Relaxed structures: CsRbCu2F6

Hydrostatic pressure was applied to CsRbCu2F6. The atoms and the lattice relaxed at each pressure.

CsRbCu2F6 (I422), relaxed in PBEsol (our DFT code):
{"group": "I422", "cell": {"a": 6.234, "c": 7.834}, "sites": [["Cs", "2a", 0, 0, 0], ["Cu", "4d", 0, 0.5, 0.25], ["F", "4c", 0, 0.5, 0], ["F", "8j", 0.2097, 0.2903, 0.75], ["Rb", "2b", 0, 0, 0.5]]}

CsRbCu2F6 (I422), relaxed in MS-B86bl (VASP):
{"group": "I422", "cell": {"a": 6.626, "c": 7.941}, "sites": [["Cs", "2a", 0, 0, 0], ["Cu", "4d", 0, 0.5, 0.25], ["F", "4c", 0, 0.5, 0], ["F", "8j", 0.1986, 0.3014, 0.75], ["Rb", "2b", 0, 0, 0.5]]}

CsRbCu2F6 (I422), relaxed in r2SCAN+SOC (our DFT code):
{"group": "I422", "cell": {"a": 6.245, "c": 7.85}, "sites": [["Cs", "2a", 0, 0, 0], ["Cu", "4d", 0, 0.5, 0.25], ["F", "4c", 0, 0.5, 0], ["F", "8j", 0.2098, 0.2902, 0.75], ["Rb", "2b", 0, 0, 0.5]]}

CsRbCu2F6 (I422), relaxed in PBE0 (VASP):
{"group": "I422", "cell": {"a": 6.404, "c": 7.837}, "sites": [["Cs", "2a", 0, 0, 0], ["Cu", "4d", 0, 0.5, 0.25], ["F", "4c", 0, 0.5, 0], ["F", "8j", 0.2044, 0.2956, 0.75], ["Rb", "2b", 0, 0, 0.5]]}

CsRbCu2F6 (I422), relaxed in HSE06 (VASP):
{"group": "I422", "cell": {"a": 6.417, "c": 7.851}, "sites": [["Cs", "2a", 0, 0, 0], ["Cu", "4d", 0, 0.5, 0.25], ["F", "4c", 0, 0.5, 0], ["F", "8j", 0.204, 0.296, 0.75], ["Rb", "2b", 0, 0, 0.5]]}

CsRbCu2F6 (I422), at 2 GPa, relaxed in r2SCAN (our DFT code) (doubtful):
{"group": "I422", "cell": {"a": 6.085, "c": 7.852}, "sites": [["Cs", "2a", 0, 0, 0], ["Cu", "4d", 0, 0.5, 0.25], ["F", "4c", 0, 0.5, 0], ["F", "8j", 0.2164, 0.2836, 0.75], ["Rb", "2b", 0, 0, 0.5]]}

CsRbCu2F6 (I422), at 2 GPa, relaxed in PBEsol (our DFT code):
{"group": "I422", "cell": {"a": 6.011, "c": 7.887}, "sites": [["Cs", "2a", 0, 0, 0], ["Cu", "4d", 0, 0.5, 0.25], ["F", "4c", 0, 0.5, 0], ["F", "8j", 0.2198, 0.2802, 0.75], ["Rb", "2b", 0, 0, 0.5]]}

CsRbCu2F6 (I422), at 2 GPa, relaxed in MS-B86bl (VASP):
{"group": "I422", "cell": {"a": 6.367, "c": 7.915}, "sites": [["Cs", "2a", 0, 0, 0], ["Cu", "4d", 0, 0.5, 0.25], ["F", "4c", 0, 0.5, 0], ["F", "8j", 0.2074, 0.2926, 0.75], ["Rb", "2b", 0, 0, 0.5]]}

CsRbCu2F6 (I422), at 2 GPa, relaxed in r2SCAN+SOC (our DFT code):
{"group": "I422", "cell": {"a": 6.084, "c": 7.854}, "sites": [["Cs", "2a", 0, 0, 0], ["Cu", "4d", 0, 0.5, 0.25], ["F", "4c", 0, 0.5, 0], ["F", "8j", 0.2165, 0.2835, 0.75], ["Rb", "2b", 0, 0, 0.5]]}

CsRbCu2F6 (I422), at 2 GPa, relaxed in PBE0 (VASP):
{"group": "I422", "cell": {"a": 6.22, "c": 7.818}, "sites": [["Cs", "2a", 0, 0, 0], ["Cu", "4d", 0, 0.5, 0.25], ["F", "4c", 0, 0.5, 0], ["F", "8j", 0.211, 0.289, 0.75], ["Rb", "2b", 0, 0, 0.5]]}

CsRbCu2F6 (I422), at 2 GPa, relaxed in HSE06 (VASP):
{"group": "I422", "cell": {"a": 6.233, "c": 7.831}, "sites": [["Cs", "2a", 0, 0, 0], ["Cu", "4d", 0, 0.5, 0.25], ["F", "4c", 0, 0.5, 0], ["F", "8j", 0.2105, 0.2895, 0.75], ["Rb", "2b", 0, 0, 0.5]]}

CsRbCu2F6 (I422), at 4 GPa, relaxed in r2SCAN (our DFT code) (doubtful):
{"group": "I422", "cell": {"a": 5.939, "c": 7.891}, "sites": [["Cs", "2a", 0, 0, 0], ["Cu", "4d", 0, 0.5, 0.25], ["F", "4c", 0, 0.5, 0], ["F", "8j", 0.2233, 0.2767, 0.75], ["Rb", "2b", 0, 0, 0.5]]}

CsRbCu2F6 (I422), at 4 GPa, relaxed in MS-B86bl (VASP):
{"group": "I422", "cell": {"a": 6.195, "c": 7.914}, "sites": [["Cs", "2a", 0, 0, 0], ["Cu", "4d", 0, 0.5, 0.25], ["F", "4c", 0, 0.5, 0], ["F", "8j", 0.2141, 0.2859, 0.75], ["Rb", "2b", 0, 0, 0.5]]}

CsRbCu2F6 (I422), at 4 GPa, relaxed in r2SCAN+SOC (our DFT code):
{"group": "I422", "cell": {"a": 5.939, "c": 7.893}, "sites": [["Cs", "2a", 0, 0, 0], ["Cu", "4d", 0, 0.5, 0.25], ["F", "4c", 0, 0.5, 0], ["F", "8j", 0.2234, 0.2766, 0.75], ["Rb", "2b", 0, 0, 0.5]]}

CsRbCu2F6 (I422), at 4 GPa, relaxed in PBE0 (VASP):
{"group": "I422", "cell": {"a": 6.094, "c": 7.803}, "sites": [["Cs", "2a", 0, 0, 0], ["Cu", "4d", 0, 0.5, 0.25], ["F", "4c", 0, 0.5, 0], ["F", "8j", 0.2158, 0.2842, 0.75], ["Rb", "2b", 0, 0, 0.5]]}

CsRbCu2F6 (I422), at 4 GPa, relaxed in HSE06 (VASP):
{"group": "I422", "cell": {"a": 6.103, "c": 7.815}, "sites": [["Cs", "2a", 0, 0, 0], ["Cu", "4d", 0, 0.5, 0.25], ["F", "4c", 0, 0.5, 0], ["F", "8j", 0.2155, 0.2845, 0.75], ["Rb", "2b", 0, 0, 0.5]]}

CsRbCu2F6 (I422), at 6 GPa, relaxed in r2SCAN (our DFT code) (doubtful):
{"group": "I422", "cell": {"a": 5.845, "c": 7.898}, "sites": [["Cs", "2a", 0, 0, 0], ["Cu", "4d", 0, 0.5, 0.25], ["F", "4c", 0, 0.5, 0], ["F", "8j", 0.2281, 0.2719, 0.75], ["Rb", "2b", 0, 0, 0.5]]}

CsRbCu2F6 (I422), at 6 GPa, relaxed in PBEsol (our DFT code):
{"group": "I422", "cell": {"a": 5.768, "c": 7.94}, "sites": [["Cs", "2a", 0, 0, 0], ["Cu", "4d", 0, 0.5, 0.25], ["F", "4c", 0, 0.5, 0], ["F", "8j", 0.2339, 0.2661, 0.75], ["Rb", "2b", 0, 0, 0.5]]}

CsRbCu2F6 (I422), at 6 GPa, relaxed in MS-B86bl (VASP):
{"group": "I422", "cell": {"a": 6.033, "c": 7.946}, "sites": [["Cs", "2a", 0, 0, 0], ["Cu", "4d", 0, 0.5, 0.25], ["F", "4c", 0, 0.5, 0], ["F", "8j", 0.2214, 0.2786, 0.75], ["Rb", "2b", 0, 0, 0.5]]}

CsRbCu2F6 (I422), at 6 GPa, relaxed in r2SCAN+SOC (our DFT code):
{"group": "I422", "cell": {"a": 5.846, "c": 7.899}, "sites": [["Cs", "2a", 0, 0, 0], ["Cu", "4d", 0, 0.5, 0.25], ["F", "4c", 0, 0.5, 0], ["F", "8j", 0.2282, 0.2718, 0.75], ["Rb", "2b", 0, 0, 0.5]]}

CsRbCu2F6 (I422), at 6 GPa, relaxed in PBE0 (VASP):
{"group": "I422", "cell": {"a": 5.986, "c": 7.8}, "sites": [["Cs", "2a", 0, 0, 0], ["Cu", "4d", 0, 0.5, 0.25], ["F", "4c", 0, 0.5, 0], ["F", "8j", 0.2202, 0.2798, 0.75], ["Rb", "2b", 0, 0, 0.5]]}

CsRbCu2F6 (I422), at 6 GPa, relaxed in HSE06 (VASP):
{"group": "I422", "cell": {"a": 5.994, "c": 7.813}, "sites": [["Cs", "2a", 0, 0, 0], ["Cu", "4d", 0, 0.5, 0.25], ["F", "4c", 0, 0.5, 0], ["F", "8j", 0.2199, 0.2801, 0.75], ["Rb", "2b", 0, 0, 0.5]]}
